Relaxed surfaces of W2N3Mo3Pd2 (P3m1)

Miller indices refer to the conventional cell with roughly a = 2.9 Å, c = 17.3 Å. A slab's termination, or an adsorbate's site, needn't be the most stable one. Unless it was free, the lattice is the bulk crystal's, which may come from another functional.

A (0001) slab with H added as an adsorbate (HMo21N21Pd14W14), relaxed in r2SCAN with the first 35 atoms held:
71
Lattice="-1.4302 7.4316 0 -7.1511 2.4772 0 0 0 29.6626" pbc="T T F"
Pd -2.86 1.651 6.114
Pd -7.151 4.129 6.114
Pd -4.291 4.129 6.114
Pd -1.43 4.129 6.114
Pd -5.721 6.606 6.114
Pd -2.86 6.606 6.114
Pd -7.151 9.083 6.114
W 0 0 8.22
W -4.291 2.477 8.22
W -1.43 2.477 8.22
W -5.721 4.954 8.22
W -2.86 4.954 8.22
W -7.151 7.432 8.22
W -4.291 7.432 8.22
N -2.86 1.651 9.617
N -7.151 4.129 9.617
N -4.291 4.129 9.617
N -1.43 4.129 9.617
N -5.721 6.606 9.617
N -2.86 6.606 9.617
N -7.151 9.083 9.617
Mo 0 0 11.061
Mo -4.291 2.477 11.061
Mo -1.43 2.477 11.061
Mo -5.721 4.954 11.061
Mo -2.86 4.954 11.061
Mo -7.151 7.432 11.061
Mo -4.291 7.432 11.061
N -2.86 1.651 12.431
N -7.151 4.129 12.431
N -4.291 4.129 12.431
N -1.43 4.129 12.431
N -5.721 6.606 12.431
N -2.86 6.606 12.431
N -7.151 9.083 12.431
Mo -7.15 2.477 13.883
Mo -4.291 2.477 13.882
Mo -1.43 2.478 13.882
Mo -5.721 4.954 13.883
Mo -2.861 4.955 13.883
Mo -7.152 7.431 13.883
Mo -4.29 7.431 13.882
Mo -2.86 1.651 16.116
Mo -7.152 4.13 16.115
Mo -4.291 4.127 16.115
Mo -1.429 4.13 16.117
Mo -5.719 6.606 16.115
Mo -2.86 6.605 16.117
Mo -7.152 9.083 16.117
N -5.721 4.954 17.55
N -7.148 2.479 17.558
N -4.29 2.479 17.559
N -1.429 2.476 17.559
N -2.863 4.956 17.558
N -7.151 7.428 17.558
N -4.292 7.431 17.559
W -2.86 1.651 18.942
W -7.145 4.128 18.936
W -4.293 4.134 18.936
W -1.436 4.128 18.94
W -5.724 6.601 18.936
W -2.858 6.611 18.94
W -7.148 9.078 18.94
Pd -7.136 2.48 21.036
Pd -5.721 4.954 21.043
Pd -2.87 4.966 21.036
Pd -7.156 7.417 21.036
Pd -4.261 2.458 21.069
Pd -1.462 2.461 21.069
Pd -4.289 7.467 21.069
H -2.86 1.651 22.066

A (0001) slab with H added as an adsorbate (HMo21N21Pd14W14), relaxed in r2SCAN with the first 35 atoms held:
71
Lattice="-1.4302 7.4316 0 -7.1511 2.4772 0 0 0 29.6626" pbc="T T F"
Pd -2.86 1.651 6.114
Pd -7.151 4.129 6.114
Pd -4.291 4.129 6.114
Pd -1.43 4.129 6.114
Pd -5.721 6.606 6.114
Pd -2.86 6.606 6.114
Pd -7.151 9.083 6.114
W 0 0 8.22
W -4.291 2.477 8.22
W -1.43 2.477 8.22
W -5.721 4.954 8.22
W -2.86 4.954 8.22
W -7.151 7.432 8.22
W -4.291 7.432 8.22
N -2.86 1.651 9.617
N -7.151 4.129 9.617
N -4.291 4.129 9.617
N -1.43 4.129 9.617
N -5.721 6.606 9.617
N -2.86 6.606 9.617
N -7.151 9.083 9.617
Mo 0 0 11.061
Mo -4.291 2.477 11.061
Mo -1.43 2.477 11.061
Mo -5.721 4.954 11.061
Mo -2.86 4.954 11.061
Mo -7.151 7.432 11.061
Mo -4.291 7.432 11.061
N -2.86 1.651 12.431
N -7.151 4.129 12.431
N -4.291 4.129 12.431
N -1.43 4.129 12.431
N -5.721 6.606 12.431
N -2.86 6.606 12.431
N -7.151 9.083 12.431
Mo 0.001 0 13.881
Mo -4.29 2.477 13.881
Mo -1.43 2.478 13.881
Mo -5.721 4.954 13.881
Mo -2.861 4.954 13.881
Mo -7.151 7.432 13.882
Mo -4.291 7.431 13.881
Mo -2.861 1.652 16.118
Mo -7.151 4.129 16.118
Mo -4.291 4.129 16.118
Mo -1.43 4.127 16.116
Mo -5.719 6.607 16.116
Mo -2.86 6.605 16.118
Mo -7.153 9.084 16.116
N -7.151 7.432 17.548
N -4.285 2.48 17.555
N -1.43 2.479 17.564
N -5.721 4.948 17.555
N -2.865 4.958 17.555
N -4.292 7.431 17.564
N -8.58 9.907 17.564
W -2.863 1.655 18.943
W -7.146 4.129 18.943
W -4.291 4.129 18.947
W -1.428 4.137 18.937
W -5.729 6.603 18.937
W -2.862 6.601 18.943
W -7.145 9.077 18.937
Pd -4.308 2.484 21.044
Pd -2.858 4.936 21.044
Pd -5.707 4.966 21.044
Pd -7.151 7.432 21.041
Pd -0.033 0.019 21.063
Pd -1.43 2.439 21.063
Pd -4.257 7.451 21.063
H -1.43 0.826 22.075

A (0001) slab with H added as an adsorbate (HMo21N21Pd14W14), relaxed in r2SCAN with the first 35 atoms held:
71
Lattice="-1.4302 7.4316 0 -7.1511 2.4772 0 0 0 29.6626" pbc="T T F"
Pd 0 0 6.124
Pd -4.291 2.477 6.124
Pd -1.43 2.477 6.124
Pd -5.721 4.954 6.124
Pd -2.86 4.954 6.124
Pd -7.151 7.432 6.124
Pd -4.291 7.432 6.124
W -2.86 1.651 8.228
W -7.151 4.129 8.228
W -4.291 4.129 8.228
W -1.43 4.129 8.228
W -5.721 6.606 8.228
W -2.86 6.606 8.228
W -7.151 9.083 8.228
N 0 0 9.603
N -4.291 2.477 9.603
N -1.43 2.477 9.603
N -5.721 4.954 9.603
N -2.86 4.954 9.603
N -7.151 7.432 9.603
N -4.291 7.432 9.603
Mo -2.86 1.651 11.061
Mo -7.151 4.129 11.061
Mo -4.291 4.129 11.061
Mo -1.43 4.129 11.061
Mo -5.721 6.606 11.061
Mo -2.86 6.606 11.061
Mo -7.151 9.083 11.061
Mo 0 0 13.278
Mo -4.291 2.477 13.278
Mo -1.43 2.477 13.278
Mo -5.721 4.954 13.278
Mo -2.86 4.954 13.278
Mo -7.151 7.432 13.278
Mo -4.291 7.432 13.278
N -2.86 1.652 14.728
N -7.151 4.13 14.73
N -4.291 4.128 14.728
N -1.431 4.129 14.728
N -5.721 6.606 14.725
N -2.861 6.605 14.73
N -7.15 9.083 14.73
Mo 0 0 16.105
Mo -4.291 2.477 16.105
Mo -1.43 2.477 16.105
Mo -5.722 4.954 16.102
Mo -2.86 4.955 16.105
Mo -7.151 7.432 16.102
Mo -4.29 7.431 16.102
N -2.862 1.649 17.533
N -7.15 4.129 17.544
N -4.292 4.131 17.533
N -1.427 4.128 17.533
N -5.721 6.606 17.524
N -2.861 6.607 17.544
N -7.152 9.082 17.544
W 0 0 18.929
W -4.287 2.484 18.939
W -1.438 2.477 18.939
W -2.856 4.948 18.939
W -5.711 4.965 18.931
W -7.147 7.418 18.931
W -4.305 7.434 18.931
Pd -2.874 1.651 21.041
Pd -4.284 4.141 21.041
Pd -1.423 4.117 21.041
Pd -5.721 6.606 21.045
Pd -7.153 4.104 21.062
Pd -2.838 6.616 21.062
Pd -7.171 9.098 21.062
H 0 0 22.007

A (0001) slab with H added as an adsorbate (HMo21N21Pd14W14), relaxed in r2SCAN with the first 35 atoms held:
71
Lattice="-1.4302 7.4316 0 -7.1511 2.4772 0 0 0 29.6626" pbc="T T F"
Pd -2.86 1.651 6.114
Pd -7.151 4.129 6.114
Pd -4.291 4.129 6.114
Pd -1.43 4.129 6.114
Pd -5.721 6.606 6.114
Pd -2.86 6.606 6.114
Pd -7.151 9.083 6.114
W 0 0 8.22
W -4.291 2.477 8.22
W -1.43 2.477 8.22
W -5.721 4.954 8.22
W -2.86 4.954 8.22
W -7.151 7.432 8.22
W -4.291 7.432 8.22
N -2.86 1.651 9.617
N -7.151 4.129 9.617
N -4.291 4.129 9.617
N -1.43 4.129 9.617
N -5.721 6.606 9.617
N -2.86 6.606 9.617
N -7.151 9.083 9.617
Mo 0 0 11.061
Mo -4.291 2.477 11.061
Mo -1.43 2.477 11.061
Mo -5.721 4.954 11.061
Mo -2.86 4.954 11.061
Mo -7.151 7.432 11.061
Mo -4.291 7.432 11.061
N -2.86 1.651 12.431
N -7.151 4.129 12.431
N -4.291 4.129 12.431
N -1.43 4.129 12.431
N -5.721 6.606 12.431
N -2.86 6.606 12.431
N -7.151 9.083 12.431
Mo 0 0 13.88
Mo -4.29 2.478 13.882
Mo -1.431 2.477 13.882
Mo -5.721 4.956 13.882
Mo -2.86 4.953 13.882
Mo -7.15 7.431 13.882
Mo -4.292 7.431 13.882
Mo -2.863 1.653 16.116
Mo -7.15 4.128 16.111
Mo -4.288 4.13 16.116
Mo -1.43 4.126 16.116
Mo -5.721 6.606 16.117
Mo -2.861 6.607 16.111
Mo -7.152 9.082 16.111
N 0 0 17.56
N -4.289 2.478 17.555
N -1.432 2.478 17.555
N -5.718 4.954 17.56
N -2.86 4.953 17.555
N -7.152 7.429 17.56
N -4.292 7.434 17.56
W -2.858 1.649 18.944
W -7.154 4.133 18.929
W -4.294 4.127 18.944
W -1.43 4.132 18.944
W -2.863 6.601 18.929
W -7.146 9.084 18.929
W -5.721 6.606 18.952
Pd -4.297 2.479 21.043
Pd -1.429 2.471 21.043
Pd -5.734 4.945 21.044
Pd -2.856 4.959 21.043
Pd -7.152 7.447 21.044
Pd -4.276 7.425 21.044
Pd 0 0 21.056
H 0 0 22.659

A (0001) slab with S added as an adsorbate (Mo21N21Pd14SW14), relaxed in r2SCAN with the first 35 atoms held:
71
Lattice="-1.4302 7.4316 0 -7.1511 2.4772 0 0 0 29.6626" pbc="T T F"
Pd -2.86 1.651 6.114
Pd -7.151 4.129 6.114
Pd -4.291 4.129 6.114
Pd -1.43 4.129 6.114
Pd -5.721 6.606 6.114
Pd -2.86 6.606 6.114
Pd -7.151 9.083 6.114
W 0 0 8.22
W -4.291 2.477 8.22
W -1.43 2.477 8.22
W -5.721 4.954 8.22
W -2.86 4.954 8.22
W -7.151 7.432 8.22
W -4.291 7.432 8.22
N -2.86 1.651 9.617
N -7.151 4.129 9.617
N -4.291 4.129 9.617
N -1.43 4.129 9.617
N -5.721 6.606 9.617
N -2.86 6.606 9.617
N -7.151 9.083 9.617
Mo 0 0 11.061
Mo -4.291 2.477 11.061
Mo -1.43 2.477 11.061
Mo -5.721 4.954 11.061
Mo -2.86 4.954 11.061
Mo -7.151 7.432 11.061
Mo -4.291 7.432 11.061
N -2.86 1.651 12.431
N -7.151 4.129 12.431
N -4.291 4.129 12.431
N -1.43 4.129 12.431
N -5.721 6.606 12.431
N -2.86 6.606 12.431
N -7.151 9.083 12.431
Mo 0 0 13.883
Mo -4.29 2.477 13.884
Mo -1.431 2.477 13.883
Mo -5.721 4.954 13.884
Mo -2.861 4.955 13.884
Mo -7.151 7.432 13.883
Mo -4.291 7.431 13.883
Mo -2.861 1.65 16.108
Mo -7.152 4.13 16.108
Mo -4.291 4.129 16.108
Mo -1.432 4.129 16.106
Mo -5.72 6.604 16.106
Mo -2.859 6.607 16.108
Mo -7.15 9.085 16.106
N -7.151 7.432 17.543
N -4.283 2.478 17.558
N -1.429 2.479 17.556
N -5.724 4.947 17.558
N -2.865 4.961 17.558
N -4.292 7.431 17.556
N -8.58 9.907 17.556
W -2.862 1.658 18.938
W -7.144 4.127 18.938
W -4.291 4.129 18.939
W -1.426 4.13 18.921
W -5.724 6.609 18.921
W -2.865 6.601 18.938
W -7.152 9.078 18.921
Pd -4.316 2.475 21.036
Pd -2.846 4.934 21.036
Pd -5.71 4.977 21.036
Pd -7.151 7.432 21.021
Pd -0.058 0.037 21.058
Pd -1.434 2.409 21.058
Pd -4.23 7.463 21.058
S -1.43 0.826 22.833

A (0001) slab with S added as an adsorbate (Mo21N21Pd14SW14), relaxed in r2SCAN with the first 35 atoms held:
71
Lattice="-1.4302 7.4316 0 -7.1511 2.4772 0 0 0 29.6626" pbc="T T F"
Pd -2.86 1.651 6.114
Pd -7.151 4.129 6.114
Pd -4.291 4.129 6.114
Pd -1.43 4.129 6.114
Pd -5.721 6.606 6.114
Pd -2.86 6.606 6.114
Pd -7.151 9.083 6.114
W 0 0 8.22
W -4.291 2.477 8.22
W -1.43 2.477 8.22
W -5.721 4.954 8.22
W -2.86 4.954 8.22
W -7.151 7.432 8.22
W -4.291 7.432 8.22
N -2.86 1.651 9.617
N -7.151 4.129 9.617
N -4.291 4.129 9.617
N -1.43 4.129 9.617
N -5.721 6.606 9.617
N -2.86 6.606 9.617
N -7.151 9.083 9.617
Mo 0 0 11.061
Mo -4.291 2.477 11.061
Mo -1.43 2.477 11.061
Mo -5.721 4.954 11.061
Mo -2.86 4.954 11.061
Mo -7.151 7.432 11.061
Mo -4.291 7.432 11.061
N -2.86 1.651 12.431
N -7.151 4.129 12.431
N -4.291 4.129 12.431
N -1.43 4.129 12.431
N -5.721 6.606 12.431
N -2.86 6.606 12.431
N -7.151 9.083 12.431
Mo 0 0 13.882
Mo -4.291 2.479 13.884
Mo -1.43 2.477 13.882
Mo -5.721 4.955 13.882
Mo -2.86 4.954 13.884
Mo -7.152 7.431 13.884
Mo -4.289 7.431 13.884
Mo -2.858 1.65 16.108
Mo -7.151 4.129 16.096
Mo -4.289 4.128 16.114
Mo -1.43 4.131 16.114
Mo -5.723 6.605 16.108
Mo -2.862 6.605 16.114
Mo -7.151 9.085 16.108
N -4.286 2.475 17.555
N -1.429 2.48 17.559
N -5.719 4.952 17.559
N -2.86 4.954 17.571
N -7.151 7.437 17.555
N -4.295 7.429 17.555
N -1.434 7.431 17.559
W -2.865 1.657 18.928
W -7.151 4.129 18.91
W -4.294 4.132 18.945
W -1.432 4.124 18.945
W -5.714 6.607 18.928
W -2.856 6.607 18.945
W -7.153 9.077 18.928
Pd -4.301 2.496 21.027
Pd -2.86 4.954 21.034
Pd -7.162 7.413 21.027
Pd -4.269 7.431 21.027
Pd -1.389 2.442 21.055
Pd -7.141 2.53 21.055
Pd -5.772 4.936 21.055
S -7.151 4.129 22.819
